Relaxed structures from a DFT study of Ni at the (11-22)[1-100] symmetric tilt grain boundary in hcp Ru

They can include metastable forms and reference structures, such as a clean host or a free molecule. Learned potentials proposed many of the starting structures, and made any amorphous part.

A bicrystal and its third vector (NiRu175), relaxed in r2SCAN:
176
Lattice="9.3673 5.0477 -0.002 0 10.0955 -0.0005 -0.0048 -0.0011 25.363" pbc="T T T"
Ru 0.764 2.329 0
Ru 1.58 4.853 0.001
Ru 6.265 4.852 0.001
Ru 0.763 7.376 -0.001
Ru 5.448 7.376 0.001
Ru 1.581 9.901 0.001
Ru 6.264 9.9 0.001
Ru 5.447 12.424 0
Ru 3.916 5.588 1.249
Ru 8.599 5.588 1.249
Ru 3.113 8.112 1.249
Ru 7.795 8.113 1.25
Ru 3.917 10.636 1.249
Ru 8.601 10.636 1.249
Ru 3.11 3.064 1.25
Ru 7.795 13.158 1.25
Ru 1.581 1.25 2.324
Ru 0.762 3.775 2.324
Ru 5.446 3.774 2.324
Ru 1.583 6.298 2.324
Ru 6.266 6.297 2.325
Ru 0.763 8.822 2.323
Ru 5.446 8.822 2.324
Ru 6.265 11.345 2.323
Ru 3.12 4.498 3.506
Ru 7.804 4.496 3.505
Ru 3.909 7.021 3.507
Ru 8.593 7.02 3.505
Ru 3.119 9.543 3.506
Ru 7.803 9.544 3.506
Ru 3.908 12.068 3.504
Ru 8.591 12.068 3.507
Ru 1.563 2.689 4.625
Ru 0.782 5.217 4.622
Ru 5.464 5.217 4.622
Ru 1.562 7.742 4.62
Ru 6.245 7.739 4.622
Ru 0.783 10.264 4.624
Ru 5.466 10.264 4.621
Ru 6.248 12.788 4.622
Ru 3.907 3.429 5.787
Ru 3.122 5.95 5.787
Ru 7.805 5.953 5.784
Ru 3.905 8.48 5.782
Ru 8.59 8.478 5.786
Ru 3.123 11.006 5.782
Ru 7.806 11.001 5.785
Ru 8.591 13.527 5.783
Ru 0.776 1.618 6.9
Ru 1.561 4.14 6.906
Ru 6.249 4.139 6.905
Ru 0.78 6.666 6.907
Ru 5.466 6.663 6.908
Ru 1.565 9.192 6.918
Ru 6.25 9.189 6.906
Ru 5.463 11.714 6.904
Ru 3.124 2.351 8.066
Ru 3.902 4.878 8.067
Ru 8.588 4.877 8.066
Ru 3.125 7.404 8.065
Ru 7.809 7.401 8.061
Ru 3.905 9.928 8.062
Ru 8.59 9.923 8.062
Ru 7.804 12.443 8.069
Ru 0.79 3.077 9.199
Ru 5.465 3.079 9.185
Ru 1.567 5.6 9.185
Ru 6.268 5.601 9.191
Ru 0.777 8.127 9.187
Ru 5.46 8.123 9.183
Ru 6.238 10.646 9.191
Ru 1.569 10.653 9.178
Ru 3.091 3.811 10.361
Ru 3.918 6.315 10.357
Ru 8.604 6.313 10.354
Ru 3.103 8.84 10.363
Ru 7.788 8.838 10.36
Ru 3.912 11.375 10.354
Ru 8.61 11.358 10.372
Ru 7.792 13.885 10.36
Ni 1.577 1.965 11.395
Ru 0.782 4.485 11.423
Ru 5.453 4.509 11.436
Ru 1.563 7.032 11.435
Ru 6.257 7.037 11.438
Ru 5.449 9.554 11.433
Ru 6.256 12.079 11.436
Ru 0.786 9.579 11.452
Ru 3.902 2.712 12.679
Ru 3.101 5.243 12.673
Ru 7.781 5.238 12.679
Ru 3.91 7.77 12.682
Ru 8.625 7.75 12.68
Ru 3.087 10.305 12.668
Ru 7.782 10.285 12.689
Ru 8.601 12.814 12.675
Ru 1.555 1.977 13.895
Ru 0.762 4.506 13.927
Ru 5.445 4.501 13.926
Ru 1.568 7.029 13.931
Ru 6.253 7.033 13.924
Ru 0.756 9.548 13.933
Ru 5.439 9.554 13.926
Ru 6.241 12.078 13.928
Ru 3.09 3.79 14.993
Ru 3.915 6.313 15
Ru 8.594 6.319 15
Ru 3.097 8.839 15.002
Ru 7.777 8.846 14.998
Ru 3.916 11.368 15
Ru 8.596 11.365 15.001
Ru 7.777 13.888 15.002
Ru 0.773 3.071 16.167
Ru 5.449 3.072 16.183
Ru 1.558 5.597 16.181
Ru 6.242 5.596 16.181
Ru 0.769 8.12 16.184
Ru 5.45 8.12 16.181
Ru 6.241 10.646 16.181
Ru 1.558 10.653 16.164
Ru 3.114 2.354 17.295
Ru 3.894 4.877 17.296
Ru 8.578 4.877 17.298
Ru 3.114 7.403 17.295
Ru 7.798 7.399 17.298
Ru 3.892 9.926 17.297
Ru 8.58 9.917 17.291
Ru 7.798 12.449 17.299
Ru 0.771 1.613 18.455
Ru 1.554 4.137 18.458
Ru 6.239 4.139 18.461
Ru 0.771 6.662 18.46
Ru 5.455 6.662 18.459
Ru 1.556 9.188 18.461
Ru 6.239 9.185 18.459
Ru 5.455 11.709 18.46
Ru 3.897 3.428 19.579
Ru 3.112 5.952 19.579
Ru 7.796 5.953 19.578
Ru 3.897 8.475 19.578
Ru 8.581 8.476 19.579
Ru 3.112 11 19.578
Ru 7.796 10.999 19.578
Ru 8.58 13.523 19.578
Ru 1.553 2.69 20.741
Ru 0.772 5.214 20.74
Ru 5.456 5.213 20.742
Ru 1.553 7.738 20.742
Ru 6.237 7.738 20.742
Ru 0.772 10.261 20.741
Ru 5.456 10.261 20.742
Ru 6.237 12.785 20.743
Ru 3.11 4.493 21.857
Ru 7.794 4.494 21.858
Ru 3.899 7.017 21.858
Ru 8.583 7.018 21.858
Ru 3.111 9.542 21.858
Ru 7.794 9.542 21.858
Ru 3.899 12.065 21.857
Ru 8.583 12.065 21.858
Ru 1.573 1.248 23.04
Ru 0.753 3.771 23.04
Ru 5.436 3.772 23.04
Ru 1.572 6.296 23.039
Ru 6.256 6.296 23.04
Ru 0.753 8.819 23.04
Ru 5.437 8.819 23.04
Ru 6.256 11.343 23.04
Ru 3.103 3.062 24.115
Ru 3.907 5.586 24.114
Ru 8.59 5.586 24.115
Ru 3.102 8.109 24.114
Ru 7.786 8.11 24.114
Ru 3.907 10.633 24.114
Ru 8.59 10.633 24.114
Ru 7.785 13.157 24.114

A bicrystal and its third vector (NiRu43), relaxed in r2SCAN:
44
Lattice="4.6836 0 -0.004 0 5.0477 -0.0012 -0.0215 -0.006 25.3094" pbc="T T T"
Ru 0.767 2.332 0.001
Ru 1.582 4.857 0.002
Ru 3.918 0.544 1.251
Ru 3.113 3.067 1.252
Ru 1.583 1.255 2.327
Ru 0.765 3.778 2.326
Ru 3.909 1.977 3.509
Ru 3.122 4.498 3.508
Ru 0.782 0.173 4.627
Ru 1.564 2.696 4.625
Ru 3.124 0.908 5.783
Ru 3.908 3.434 5.785
Ru 0.78 1.624 6.907
Ru 1.565 4.147 6.923
Ru 3.124 2.35 8.06
Ru 3.906 4.88 8.055
Ru 1.573 0.565 9.193
Ru 0.791 3.091 9.204
Ru 3.91 1.265 10.346
Ru 3.095 3.799 10.342
Ni 1.569 1.971 11.38
Ru 0.782 4.511 11.418
Ru 3.064 0.192 12.64
Ru 3.897 2.69 12.639
Ru 1.522 1.973 13.858
Ru 0.72 4.488 13.888
Ru 3.88 1.258 14.954
Ru 3.056 3.782 14.952
Ru 1.527 0.551 16.117
Ru 0.738 3.062 16.123
Ru 3.082 2.348 17.25
Ru 3.861 4.863 17.242
Ru 0.741 1.604 18.404
Ru 1.523 4.132 18.409
Ru 3.082 0.895 19.528
Ru 3.866 3.418 19.526
Ru 0.739 0.155 20.687
Ru 1.522 2.681 20.69
Ru 3.867 1.96 21.805
Ru 3.081 4.485 21.806
Ru 1.54 1.241 22.987
Ru 0.722 3.763 22.988
Ru 3.876 0.53 24.062
Ru 3.071 3.054 24.062
